Relaxed surfaces of Sc2Y2C3 (I213)

Miller indices refer to the conventional cell with roughly a = 7.5 Å. A slab's termination, or an adsorbate's site, needn't be the most stable one. Unless it was free, the lattice is the bulk crystal's, which may come from another functional.

A (110) slab (24 C, 16 Sc and 16 Y atoms), relaxed in r2SCAN+rVV10 with the first 26 atoms held:
56
Lattice="6.6044 0 0 -2.2015 12.4533 0 0 0 26.0849" pbc="T T F"
C 1.543 3.426 11.153
C 3.744 9.652 11.153
Sc -0.158 4.893 11.308
Sc 2.044 11.12 11.308
Sc 2.674 1.557 11.694
Y 6.085 1.557 11.694
Y 1.682 7.783 11.694
Sc 4.876 7.783 11.694
Y 3.108 4.944 12.169
Y -1.295 11.171 12.169
C 5.062 3.579 12.501
C 0.659 9.806 12.501
C 0.659 6.073 13.042
C 2.86 12.3 13.042
C 1.543 1.091 13.584
C 3.744 7.317 13.584
Y 0.907 3.387 13.916
Y 3.108 9.614 13.916
Sc 4.245 2.667 14.391
Y 5.31 5.678 14.391
Sc -0.158 8.894 14.391
Y 0.907 11.905 14.391
Sc 6.447 0.223 14.777
Sc 2.044 6.45 14.777
C 2.86 4.357 14.932
C -1.543 10.584 14.932
C 2.891 4.198 8.235
Y 4.924 6.037 8.558
Y 0.724 12.442 8.572
Y 1.091 2.733 8.921
Y 3.137 8.77 9.08
C 1.691 10.501 9.093
C -0.488 4.282 9.183
Sc 1.672 5.651 9.207
Sc 3.809 11.927 9.239
Sc 4.296 3.168 9.485
Sc -0.126 9.479 9.594
C 4.547 0.956 9.937
C 0.07 7.363 9.876
C 1.25 0.201 10.22
C 3.418 6.594 10.346
C 5.915 3.288 15.841
C 2.606 3.356 15.882
C 1.581 9.402 15.851
Sc 4.046 7.881 16.537
C -0.775 6.535 16.571
C 3.458 0.118 16.686
Sc 1.77 1.608 16.677
Sc 0.864 4.698 16.782
Sc 2.813 11.013 16.914
C 2.519 6.413 17.046
C 0.069 0.162 17.096
Y -0.543 10.968 17.118
Y 4.137 4.796 17.203
Y 5.087 1.678 17.47
Y 0.895 7.862 17.559

A (100) slab (18 C, 12 Sc and 12 Y atoms), relaxed in r2SCAN+rVV10:
42
Lattice="7.6261 0 0 0 7.6261 0 0 0 26.7391" pbc="T T F"
Y 5.829 1.16 7.761
Y 2.191 2.807 7.884
C 0.283 1.756 8.778
C 5.029 3.045 8.781
Sc 7.118 3.969 9.186
C 4.049 2.085 9.267
C 1.855 4.768 9.345
Sc 0.352 7.17 9.34
C 5.659 6.806 9.496
Sc 3.585 0.017 9.666
Sc 4.063 4.633 9.804
Y 5.989 1.644 10.963
Y 1.6 2.213 11.011
C 7.005 3.8 11.382
C 0.757 7.619 11.43
Y 1.579 5.378 11.767
Y 6.049 6.051 11.808
C 3.833 5.667 12.689
Sc 3.561 0.298 13.143
Sc 4.066 3.453 13.21
C 5.72 0.999 13.37
C 1.907 2.842 13.37
Sc 7.373 3.453 13.53
Sc 0.252 0.298 13.596
C 7.606 5.667 14.05
Y 5.39 6.051 14.931
Y 2.234 5.378 14.972
C 3.056 7.619 15.309
C 4.434 3.8 15.357
Y 2.213 2.213 15.728
Y 5.45 1.644 15.776
Sc 7.376 4.633 16.935
Sc 0.228 0.017 17.073
C 5.78 6.806 17.243
C 1.958 4.768 17.394
Sc 3.461 7.17 17.399
C 7.39 2.085 17.472
Sc 4.321 3.969 17.553
C 3.53 1.756 17.961
C 6.41 3.045 17.958
Y 1.622 2.807 18.855
Y 5.61 1.16 18.978

A (321) slab (36 C, 24 Sc and 24 Y atoms), relaxed in r2SCAN+rVV10 with the first 32 atoms held:
84
Lattice="6.6044 0 0 -2.2015 16.4742 0 0 0 27.0936" pbc="T T F"
Sc -0.158 14.036 11.291
Sc 2.044 3.363 11.726
C 0.659 1.589 11.768
C 0.659 9.004 11.772
Y 1.682 11.179 11.872
Sc 4.876 11.179 11.872
C -0.659 5.117 11.973
C 2.86 6.47 12.077
Y 5.31 2.838 12.411
Y 5.31 7.823 12.532
Sc 4.245 16.137 12.599
Y 3.108 0.518 12.712
C 3.744 12.946 12.687
C 3.744 9.59 12.996
Sc 2.044 8.153 13.329
C 2.86 3.12 13.81
C 0.659 12.18 13.806
Sc 2.044 13.954 13.764
Sc 0.473 5.295 13.91
Y 3.884 5.295 13.91
C -0.659 15.708 14.011
C 5.062 0.586 14.115
Y -1.295 13.429 14.449
Y 0.907 1.939 14.571
Sc -0.158 10.253 14.638
C -0.659 7.063 14.725
Y 3.108 11.109 14.75
C 5.946 3.706 15.034
Sc 4.245 2.269 15.367
C 2.86 6.296 15.844
Sc 4.245 8.07 15.803
C 2.86 13.711 15.848
Y -0.679 6.888 7.847
Sc 4.205 15.36 7.799
C 4.802 0.482 7.934
C 2.993 13.587 8.033
Sc 2.683 5.965 8.063
C 5.745 1.423 8.171
C 4.877 4.851 8.321
Y 1.133 14.933 8.267
Y 3.561 2.883 8.446
Sc 2.064 11.674 8.504
Y -1.424 12.372 8.618
C 1.452 7.733 8.681
Sc -0.071 3.537 8.891
C 1.859 4.448 9.31
Sc -0.048 9.219 9.739
C -1.524 15.009 9.821
Y 1.695 0.698 9.891
C 5.132 7.556 9.883
C 3.673 11.12 9.961
C 0.537 12.296 10.008
Sc 5.053 0.599 10.182
Y 3.142 8.715 10.194
Sc 4.305 5.521 10.51
Y 3.118 13.75 10.528
C 3.692 2.192 10.747
Y 0.912 6.306 10.679
C 1.492 15.472 10.925
Y 3.776 15.884 15.929
Sc 0.361 15.913 16.034
C 1.501 9.878 16.06
C 5.061 11.065 16.276
Y 0.923 7.537 16.423
Sc 2.081 4.292 16.645
Y 0.896 12.392 16.55
Y 5.339 5.214 16.793
C 1.284 1.104 16.953
Sc 4.176 12.815 17.417
C -0.477 14.39 17.419
C 4.035 3.34 17.465
Sc 6.098 2.268 17.755
C 5.044 7.758 17.906
C 4.893 0.074 18.027
Sc 2.713 10.027 17.982
C 0.812 5.368 18.056
Y -0.428 9.836 18.109
C 2.317 12.217 18.397
Sc 1.672 14.456 18.384
Y 3.057 1.606 18.531
Y 2.977 6.653 18.611
C 1.455 8.376 18.801
Y -1.703 15.903 18.822
Sc -0.045 6.914 19.318

A (100) slab (30 C, 20 Sc and 20 Y atoms), relaxed in r2SCAN+rVV10 with the first 26 atoms held:
70
Lattice="7.6261 0 0 0 7.6261 0 0 0 34.3651" pbc="T T F"
Sc 0.273 0.273 13.643
Sc 7.353 3.54 13.643
C 0 5.72 14.135
Y 2.242 5.384 14.94
Y 5.384 6.055 14.94
C 3.048 0 15.276
C 4.578 3.813 15.276
Y 5.384 1.571 15.612
Y 2.242 2.242 15.612
C 0 1.907 16.417
Sc 7.353 4.086 16.91
Sc 0.273 7.353 16.91
C 1.907 4.578 17.183
C 5.72 6.861 17.183
Sc 4.086 4.086 17.456
Sc 3.54 7.353 17.456
C 3.813 1.907 17.948
Y 6.055 1.571 18.753
Y 1.571 2.242 18.753
C 0.765 0 19.089
C 6.861 3.813 19.089
Y 1.571 5.384 19.425
Y 6.055 6.055 19.425
C 3.813 5.72 20.23
Sc 3.54 0.273 20.723
Sc 4.086 3.54 20.723
Y 5.794 1.195 7.824
Y 2.16 2.835 7.941
C 0.257 1.8 8.842
C 5.006 3.084 8.857
Sc 7.085 3.997 9.251
C 4.02 2.142 9.354
C 1.811 4.813 9.374
Sc 0.371 7.213 9.375
C 5.665 6.876 9.54
Sc 3.565 0.063 9.742
Sc 4.023 4.685 9.859
Y 5.997 1.657 11.011
Y 1.578 2.256 11.07
C 0.824 0.023 11.479
C 6.962 3.823 11.47
Y 1.536 5.367 11.783
Y 6.05 6.105 11.826
C 3.817 5.667 12.559
Sc 3.531 0.239 13.09
Sc 4.082 3.515 13.135
C 5.719 0.801 13.331
C 1.913 3.029 13.361
C 5.72 0.801 21.034
C 1.9 3.029 21.004
Sc 7.357 3.515 21.23
Sc 0.282 0.239 21.276
C 7.622 5.667 21.806
Y 5.389 6.105 22.539
Y 2.277 5.367 22.583
C 2.989 0.023 22.886
C 4.477 3.823 22.895
Y 2.235 2.256 23.295
Y 5.442 1.657 23.354
Sc 7.416 4.685 24.506
Sc 0.248 0.063 24.623
C 5.774 6.876 24.826
C 7.419 2.142 25.011
C 2.002 4.813 24.991
Sc 3.442 7.213 24.99
Sc 4.354 3.997 25.115
C 3.556 1.8 25.523
C 6.433 3.084 25.508
Y 1.653 2.835 26.424
Y 5.645 1.195 26.541
